Relaxed point defects in Mg2ZrO4 (C2/m)

Each is one defect in a periodic cell, named by the atoms that it adds and removes. Nearby atoms may have rearranged, and its site needn't be the most stable one. Unless it was free, the lattice is the bulk crystal's, which may come from another functional.

One interstitial H atom (HMg18O36Zr9, atomic moments summing to 0.6 μB), loosely relaxed in r2SCAN:
64
Lattice="-6.9105 -5.0003 4.9427 6.9105 -5.0003 -4.9427 9.5159 0 4.9518" pbc="T T T"
O 8.222 -5.005 -3.337
Mg 4.625 -6.664 -2.568
Mg 10.092 -5.002 -2.563
Mg 4.62 -3.333 -2.569
O 4.147 -4.999 -1.6
O 6.315 -6.677 -1.033
O 11.808 -5 -1.027
O 6.338 -3.333 -1.035
Zr 5.434 -8.333 0.013
Zr 5.486 -4.995 -0.004
Zr 16.415 -5 0.007
Zr -0.002 -3.334 0
H 3.018 -8.334 0.465
O -0.867 -8.333 1.029
O -0.868 -4.997 1.026
O 10.094 -5 1.036
O 4.623 -3.332 1.03
O -0.868 -1.668 1.025
O 4.633 -6.63 1.059
O 6.78 -8.333 1.597
O 1.313 -6.66 1.605
O 12.275 -6.663 1.601
O 6.816 -4.994 1.595
O 1.325 -3.333 1.598
O 12.273 -3.333 1.605
O 6.815 -1.671 1.595
Mg 8.651 -8.333 2.371
Mg 3.183 -6.664 2.38
Mg -2.286 -5.003 2.375
Mg 8.672 -4.999 2.383
Mg 3.195 -3.333 2.376
Mg 8.671 -1.666 2.383
Mg 0.841 -8.333 2.559
Mg 6.318 -6.659 2.562
Mg 0.839 -4.992 2.572
Mg 11.796 -5 2.57
Mg 6.326 -3.333 2.564
Mg 0.838 -1.674 2.572
O 2.704 -8.334 3.348
O -2.764 -6.669 3.343
O 8.185 -6.668 3.345
O 2.706 -4.997 3.348
O -2.776 -3.333 3.326
O 8.191 -3.333 3.349
O 2.706 -1.67 3.348
O 10.373 -8.333 3.917
O 4.899 -6.666 3.916
O -0.596 -4.989 3.909
O 10.371 -5.004 3.916
O 4.9 -3.333 3.909
O 10.37 -1.663 3.916
Zr 4.039 -8.332 4.943
Zr -1.424 -6.67 4.938
Zr 4.038 -5 4.939
Zr 4.038 -1.667 4.94
Zr 9.505 -6.665 4.95
O 3.182 -6.665 5.979
O -2.279 -5.035 6.002
O 3.181 -3.334 5.986
O 5.364 -5.003 6.543
Mg 4.885 -6.667 7.513
Mg -0.593 -5.007 7.505
Mg 4.873 -3.333 7.496
O 1.274 -4.998 8.287

One interstitial H atom (HMg36O72Zr18, charge +1), loosely relaxed in r2SCAN:
127
Lattice="-10.951 6.667 -0.0061 -5.4755 -11.6673 -0.003 -8.3456 -1.6668 9.8884" pbc="T T T"
Zr -10.97 0.044 0.003
Zr -0.016 0.004 0.001
Zr -5.489 1.622 0.014
H -12.889 -5.002 0.179
O -12.159 -5 0.824
O -6.333 -9.999 1.03
O -11.793 -8.329 1.006
O -6.343 -6.671 1.013
O -6.347 -3.335 1.014
O -11.797 -1.671 1.001
O -6.339 -0.008 1.021
O -11.813 1.671 1.018
O -11.806 4.998 1.029
O -9.628 -9.995 1.599
O -9.707 -6.596 1.645
O -15.091 -5.001 1.589
O -4.149 -4.999 1.591
O -9.71 -3.405 1.642
O -15.091 -1.665 1.571
O -4.148 -1.666 1.592
O -9.629 -0.009 1.59
O -9.618 3.33 1.579
Mg -7.76 -9.995 2.377
Mg -13.228 -8.333 2.359
Mg -7.749 -6.662 2.364
Mg -7.753 -3.34 2.364
Mg -13.229 -1.673 2.358
Mg -7.763 -0.011 2.369
Mg -13.235 1.673 2.369
Mg -13.235 5.002 2.372
Mg -15.592 -6.677 2.546
Mg -13.276 -5.002 2.497
Mg -15.593 -3.322 2.543
Mg -15.564 -0.004 2.546
Mg -10.114 -8.329 2.569
Mg -4.619 -3.333 2.557
Mg -10.118 -1.673 2.563
Mg -4.621 -0.005 2.567
Mg -10.093 1.669 2.558
Mg -10.02 -5 2.742
O -8.239 -11.665 3.343
O -8.241 -8.312 3.325
O -8.181 -5 3.348
O -8.244 -1.688 3.322
O -13.7 0 3.322
O -8.229 1.661 3.326
O -13.712 3.335 3.338
O -13.749 -6.697 3.366
O -13.751 -3.308 3.367
O -11.6 -5.003 3.838
O -11.537 -8.331 3.901
O -17.006 -6.664 3.899
O -17.01 -3.327 3.893
O -6.029 -3.326 3.909
O -11.538 -1.679 3.897
O -16.977 -0.002 3.9
O -6.055 -0.009 3.898
O -11.519 1.67 3.898
Zr -12.389 -10.013 4.925
Zr -17.853 -4.996 4.927
Zr -6.854 -5 4.947
Zr -17.851 -1.659 4.926
Zr -6.907 -1.676 4.931
Zr -12.38 0.007 4.923
Zr -12.377 3.336 4.93
Zr -12.415 -6.692 4.958
Zr -12.415 -3.313 4.958
O -13.244 -8.346 5.973
O -18.705 -6.666 5.983
O -7.751 -6.654 5.969
O -13.241 -5.004 5.972
O -18.708 -3.326 5.971
O -7.753 -3.343 5.975
O -13.241 -1.659 5.975
O -7.764 -0.009 5.968
O -13.233 1.665 5.975
O -11.055 -10.004 6.528
O -16.529 -8.334 6.533
O -11.048 -6.669 6.523
O -16.528 -4.999 6.531
O -11.051 -3.338 6.522
O -16.52 -1.652 6.523
O -11.043 -0.015 6.517
O -16.531 5 6.533
O -16.512 1.671 6.55
Mg -14.667 -8.336 7.317
Mg -20.15 -6.666 7.287
Mg -9.182 -6.665 7.305
Mg -14.665 -5.004 7.315
Mg -20.152 -3.331 7.284
Mg -9.187 -3.333 7.309
Mg -14.661 -1.661 7.315
Mg -9.186 -0.011 7.311
Mg -14.662 1.665 7.307
Mg -11.542 -11.663 7.488
Mg -11.529 -8.336 7.5
Mg -17.007 -6.666 7.495
Mg -11.527 -5.003 7.497
Mg -16.99 -3.32 7.468
Mg -11.53 -1.67 7.5
Mg -17.003 0 7.508
Mg -11.513 1.651 7.469
Mg -17.012 3.336 7.496
O -15.138 -10.01 8.27
O -15.145 -6.668 8.28
O -20.608 -5.009 8.285
O -9.659 -5 8.274
O -15.138 -3.33 8.274
O -20.606 -1.673 8.266
O -9.668 -1.673 8.282
O -15.131 0.007 8.285
O -15.129 3.349 8.296
O -12.956 -8.334 8.843
O -12.952 -5.004 8.844
O -18.393 -3.33 8.843
O -18.428 0.002 8.85
O -12.916 1.665 8.846
O -12.944 -11.68 8.854
O -18.401 -6.665 8.902
O -12.953 -1.668 8.853
O -18.414 3.343 8.857
Zr -19.2 -8.42 9.822
Zr -19.203 -4.912 9.817
Zr -13.812 -10.003 9.871
Zr -13.813 -6.672 9.876
Zr -13.806 -3.357 9.871
Zr -19.285 1.687 9.869

One interstitial H atom (HMg36O72Zr18, charge -1), loosely relaxed in r2SCAN:
127
Lattice="-10.951 6.667 -0.0061 -5.4755 -11.6673 -0.003 -8.3456 -1.6668 9.8884" pbc="T T T"
Zr -5.491 -11.656 0.003
Zr -5.49 -8.337 -0.001
Zr -5.488 -5.007 0.012
Zr -5.48 -1.679 0.009
Zr -5.469 1.65 0.001
Zr -10.948 3.357 0.004
Zr -11.257 -3.331 0.167
O -6.368 -9.989 1.027
O -11.778 -8.387 1.035
O -6.34 -6.665 1.029
H -13.03 -3.33 0.962
O -6.356 -3.346 1.044
O -6.322 -0.019 1.046
O -11.774 1.722 1.036
O -11.83 5.013 1.024
O -11.72 -5.226 1.132
O -11.713 -1.439 1.134
O -9.609 -10.028 1.599
O -9.539 -6.725 1.572
O -15.158 -4.983 1.622
O -4.149 -5.015 1.61
O -9.733 -3.332 1.626
O -15.154 -1.673 1.615
O -4.151 -1.691 1.612
O -9.533 0.067 1.58
O -9.602 3.378 1.602
Mg -13.263 -4.903 2.292
Mg -7.826 -3.332 2.347
Mg -13.26 -1.757 2.288
Mg -7.762 -10.016 2.399
Mg -13.208 -8.291 2.369
Mg -7.733 -6.69 2.397
Mg -7.727 0.029 2.405
Mg -13.212 1.642 2.359
Mg -13.234 4.983 2.383
Mg -10.095 -8.353 2.546
Mg -10.114 -5.058 2.542
Mg -10.109 -1.604 2.544
Mg -15.565 -6.645 2.586
Mg -4.631 -3.353 2.575
Mg -15.606 -3.328 2.598
Mg -15.564 -0.012 2.579
Mg -4.628 -0.017 2.564
Mg -10.08 1.701 2.552
O -13.685 -6.61 3.327
O -8.235 -5.006 3.327
O -8.231 -1.659 3.334
O -13.683 -0.041 3.311
O -13.71 3.31 3.338
O -8.248 -11.689 3.354
O -8.244 -8.352 3.37
O -8.219 1.708 3.361
O -13.781 -3.328 3.456
O -11.507 -8.315 3.912
O -17.004 -6.675 3.915
O -17.034 -3.344 3.923
O -6.043 -3.334 3.929
O -17.005 -0.013 3.911
O -6.048 0.01 3.915
O -11.507 1.663 3.906
O -11.487 -4.978 3.957
O -11.487 -1.684 3.952
Zr -12.38 -6.634 4.937
Zr -6.923 -4.996 4.938
Zr -12.375 -3.329 4.949
Zr -6.907 -1.664 4.945
Zr -12.377 -0.025 4.922
Zr -12.392 3.316 4.943
Zr -12.374 -9.971 4.954
Zr -17.886 -5.017 4.958
Zr -17.883 -1.683 4.962
O -13.252 -8.32 5.975
O -18.747 -6.683 5.963
O -7.778 -6.663 5.976
O -13.248 -5.01 6
O -18.749 -3.347 5.976
O -7.783 -3.333 5.974
O -13.246 -1.646 5.993
O -7.762 0.007 5.981
O -13.247 1.656 5.963
O -11.055 -6.656 6.549
O -11.04 -0.002 6.524
O -16.53 1.662 6.52
O -16.535 4.995 6.541
O -11.057 -9.985 6.561
O -16.553 -8.321 6.553
O -16.56 -5.009 6.56
O -11.071 -3.329 6.577
O -16.559 -1.692 6.567
Mg -14.679 -8.321 7.321
Mg -9.194 -6.645 7.334
Mg -14.687 -5.008 7.325
Mg -9.202 -3.32 7.334
Mg -14.68 -1.691 7.326
Mg -9.19 0.004 7.325
Mg -14.662 1.645 7.317
Mg -20.13 -6.676 7.362
Mg -20.131 -3.324 7.375
Mg -11.547 -11.666 7.506
Mg -11.528 -8.315 7.522
Mg -11.547 -4.997 7.519
Mg -11.55 -1.655 7.504
Mg -17.004 0.005 7.492
Mg -11.532 1.651 7.482
Mg -17.001 3.326 7.509
Mg -17.052 -6.661 7.55
Mg -17.054 -3.36 7.557
O -15.153 -9.992 8.275
O -15.167 -6.666 8.302
O -20.651 -5.003 8.279
O -9.676 -4.984 8.3
O -15.169 -3.35 8.304
O -9.688 -1.653 8.294
O -20.619 -1.63 8.301
O -15.148 -0.02 8.283
O -15.144 3.296 8.291
O -18.407 0.072 8.835
O -12.935 1.598 8.832
O -18.434 3.37 8.847
O -12.977 -11.66 8.85
O -12.967 -8.329 8.858
O -18.511 -6.667 8.857
O -12.967 -5.011 8.87
O -18.511 -3.333 8.864
O -12.965 -1.705 8.857
Zr -19.221 -8.354 9.857
Zr -19.217 -1.64 9.864

F in place of one O atom (FMg18O35Zr9, charge -1), loosely relaxed in r2SCAN:
63
Lattice="-6.9105 -5.0003 4.9427 6.9105 -5.0003 -4.9427 9.5159 0 4.9518" pbc="T T T"
O 8.169 -4.932 -3.315
Mg 10.14 -4.984 -2.742
Mg 4.641 -6.637 -2.564
Mg 4.641 -3.308 -2.571
O 4.162 -4.97 -1.603
O 6.35 -6.63 -1.105
O 11.883 -4.973 -1.002
O 6.302 -3.263 -1.025
Zr 0.001 -6.642 0.011
Zr 10.982 -6.632 -0.013
Zr 5.555 -5.004 -0.03
Zr 5.271 -1.696 0.081
O -0.892 -8.296 0.986
O 4.684 -6.626 1.04
O -0.873 -4.982 1.018
O 10.139 -4.957 1.046
O -0.903 -1.633 0.97
F 3.339 -1.535 0.957
O 4.725 -3.519 1.117
O 6.871 -8.308 1.555
O 1.322 -6.637 1.624
O 12.286 -6.638 1.63
O 6.921 -5.016 1.552
O 1.256 -3.311 1.645
O 12.29 -3.3 1.595
O 6.723 -1.64 1.605
Mg 3.23 -6.638 2.346
Mg 3.176 -3.218 2.291
Mg 8.639 -1.649 2.336
Mg 8.715 -8.304 2.376
Mg -2.274 -4.981 2.386
Mg 8.72 -4.987 2.386
Mg 6.345 -6.646 2.527
Mg 6.332 -3.365 2.527
Mg 0.86 -8.288 2.626
Mg 0.843 -4.983 2.62
Mg 11.814 -4.964 2.566
Mg 0.89 -1.61 2.574
O 2.747 -8.322 3.326
O 8.21 -6.652 3.349
O -2.763 -6.647 3.293
O 2.743 -4.942 3.315
O -2.737 -3.308 3.333
O 8.2 -3.312 3.322
O 2.68 -1.615 3.451
O 10.394 -8.307 3.917
O 4.932 -6.633 3.9
O 10.387 -4.969 3.921
O 4.955 -3.291 3.932
O 10.391 -1.646 3.924
O -0.629 -5.01 3.96
Zr 9.521 -9.975 4.944
Zr 4.062 -8.317 4.919
Zr 4.061 -4.956 4.916
Zr -1.362 -3.32 4.912
Zr 9.507 -3.297 4.95
O 3.184 -6.633 5.96
O 3.217 -3.313 5.979
O 5.378 -4.973 6.536
Mg 4.881 -6.64 7.489
Mg -0.547 -4.95 7.514
Mg 4.91 -3.31 7.51
O 1.312 -4.977 8.253

F in place of one O atom (FMg18O35Zr9, atomic moments summing to 0.7 μB), loosely relaxed in r2SCAN:
63
Lattice="-6.9105 -5.0003 4.9427 6.9105 -5.0003 -4.9427 9.5159 0 4.9518" pbc="T T T"
O 8.291 -4.999 -3.376
Mg 4.624 -6.654 -2.59
Mg 4.626 -3.346 -2.591
Mg 10.084 -4.999 -2.478
O 4.138 -5 -1.629
O 6.397 -6.699 -1.074
O 11.755 -4.999 -1.086
O 6.398 -3.307 -1.077
Zr 5.561 -8.215 -0.07
Zr 5.563 -1.786 -0.071
Zr 10.92 -6.678 0.014
Zr 5.405 -4.997 0.04
Zr 10.921 -3.319 0.014
O -0.843 -8.347 1.019
O -0.878 -4.999 1.022
O 10.079 -4.999 1.041
O -0.843 -1.649 1.021
O 4.592 -6.773 1.079
O 4.589 -3.227 1.078
O 6.765 -8.382 1.634
O 1.315 -6.651 1.584
O 12.274 -6.663 1.58
O 6.777 -4.998 1.627
O 1.314 -3.346 1.585
O 12.276 -3.335 1.58
O 6.763 -1.616 1.634
Mg 8.658 -8.331 2.384
Mg 3.176 -6.653 2.376
Mg -2.277 -5 2.41
Mg 8.634 -4.999 2.383
Mg 3.174 -3.345 2.377
Mg 8.656 -1.668 2.384
Mg 0.856 -8.336 2.52
Mg 0.855 -1.662 2.521
Mg 6.289 -6.676 2.564
Mg 0.825 -5 2.577
Mg 11.792 -4.999 2.563
Mg 6.287 -3.323 2.564
O -2.764 -6.682 3.342
O 8.167 -6.678 3.35
O -2.765 -3.319 3.343
O 2.694 -8.315 3.353
O 2.692 -5 3.37
O 8.165 -3.322 3.351
O 2.693 -1.684 3.354
O 10.38 -8.319 3.91
O 4.889 -6.667 3.941
O -0.599 -4.998 3.922
O 10.353 -4.999 3.9
O 4.886 -3.333 3.941
O 10.38 -1.679 3.909
Zr 9.503 -6.659 4.943
Zr -6.871 -4.999 4.927
Zr 4.04 -5.003 4.949
Zr 9.502 -3.337 4.942
O 3.161 -6.672 5.98
F -2.438 -5 5.962
O 3.163 -3.328 5.978
O 5.36 -5 6.557
Mg 4.898 -6.674 7.514
Mg 4.898 -3.327 7.514
Mg -0.528 -4.999 7.611
O 1.311 -5 8.304

F in place of one O atom (FMg36O71Zr18, charge +1), loosely relaxed in r2SCAN:
126
Lattice="-10.951 6.667 -0.0061 -5.4755 -11.6673 -0.003 -8.3456 -1.6668 9.8884" pbc="T T T"
Zr -10.941 -6.671 -0.003
Zr -5.477 -4.992 0.001
Zr -10.94 -3.336 -0.005
Zr -5.472 -1.66 -0.002
Zr -10.947 -0.009 0.001
Zr -5.47 1.672 0.001
O -11.8 -8.336 1.034
O -6.326 -6.691 1.03
O -11.821 -5 1.017
O -6.329 -3.336 1.031
O -11.806 -1.66 1.024
O -6.325 -0.001 1.037
O -11.8 1.693 1.023
O -6.262 -10.065 1.085
O -11.735 5.063 1.081
O -9.601 -10 1.587
O -9.618 -6.661 1.601
O -4.144 -5.002 1.592
O -9.622 -3.333 1.603
O -15.085 -1.668 1.586
O -4.125 -1.666 1.584
O -9.624 0.003 1.6
O -9.606 3.333 1.594
F -15.047 -5.003 1.651
Mg -7.746 -10.007 2.394
Mg -13.214 -8.334 2.382
Mg -7.751 -6.67 2.38
Mg -7.752 -3.328 2.378
Mg -13.22 -1.669 2.37
Mg -7.754 0.002 2.377
Mg -13.229 1.672 2.365
Mg -13.219 5.009 2.386
Mg -13.098 -5.005 2.462
Mg -10.093 -8.333 2.559
Mg -15.595 -6.733 2.6
Mg -10.076 -4.999 2.575
Mg -15.602 -3.27 2.593
Mg -4.611 -3.329 2.557
Mg -10.097 -1.667 2.57
Mg -15.573 0.005 2.555
Mg -4.615 0 2.555
Mg -10.093 1.664 2.57
O -8.229 -8.336 3.344
O -13.731 -6.648 3.321
O -8.218 -4.998 3.344
O -13.737 -3.357 3.311
O -8.228 -1.663 3.348
O -13.711 -0.001 3.326
O -8.231 1.67 3.348
O -13.699 3.336 3.333
O -8.236 -11.669 3.354
O -11.529 -8.32 3.905
O -16.998 -6.661 3.926
O -11.537 -4.997 3.894
O -16.999 -3.339 3.925
O -6.032 -3.33 3.906
O -11.546 -1.679 3.898
O -16.991 -0.005 3.907
O -6.036 0.007 3.908
O -11.526 1.665 3.907
Zr -12.37 -10.005 4.938
Zr -6.885 -5.002 4.94
Zr -12.407 -3.327 4.944
Zr -6.885 -1.669 4.937
Zr -12.397 0.012 4.924
Zr -12.391 -6.681 4.958
Zr -17.876 -4.997 4.962
Zr -17.868 -1.661 4.951
Zr -12.395 3.335 4.952
O -13.244 -8.327 5.975
O -18.725 -6.674 5.981
O -7.768 -6.659 5.979
O -13.252 -5.002 5.968
O -18.728 -3.33 5.98
O -7.756 -3.331 5.972
O -13.249 -1.673 5.976
O -7.756 0.002 5.973
O -13.251 1.663 5.969
O -11.059 -9.994 6.55
O -16.532 -8.345 6.542
O -11.06 -6.656 6.544
O -11.07 -3.337 6.528
O -16.537 -1.666 6.545
O -11.065 -0.003 6.527
O -16.529 1.671 6.545
O -16.523 5.004 6.538
O -16.54 -5.004 6.552
Mg -14.67 -8.343 7.32
Mg -20.143 -6.666 7.331
Mg -9.189 -6.655 7.326
Mg -14.673 -5.005 7.323
Mg -9.207 -3.355 7.259
Mg -20.146 -3.327 7.328
Mg -14.676 -1.667 7.325
Mg -9.208 0.02 7.26
Mg -14.667 1.668 7.327
Mg -11.532 -11.67 7.506
Mg -11.527 -8.331 7.515
Mg -17.006 -6.676 7.509
Mg -11.542 -4.997 7.518
Mg -17.009 -3.333 7.511
Mg -11.59 -1.664 7.464
Mg -17.005 0.005 7.506
Mg -11.54 1.661 7.506
Mg -17.007 3.342 7.501
O -9.709 -1.669 8.249
O -15.139 -10.026 8.292
O -15.139 -6.679 8.288
O -20.621 -4.995 8.292
O -9.664 -4.975 8.295
O -15.143 -3.337 8.289
O -20.615 -1.65 8.287
O -15.144 0 8.292
O -15.147 3.334 8.296
O -12.958 -11.71 8.864
O -12.954 -8.357 8.858
O -18.428 -6.666 8.854
O -12.963 -5.008 8.855
O -18.432 -3.327 8.856
O -12.958 -1.666 8.852
O -18.427 0.024 8.856
O -12.956 1.67 8.851
O -18.432 3.377 8.861
Zr -8.462 -1.667 9.775
Zr -13.8 -9.986 9.88
Zr -19.269 1.653 9.879
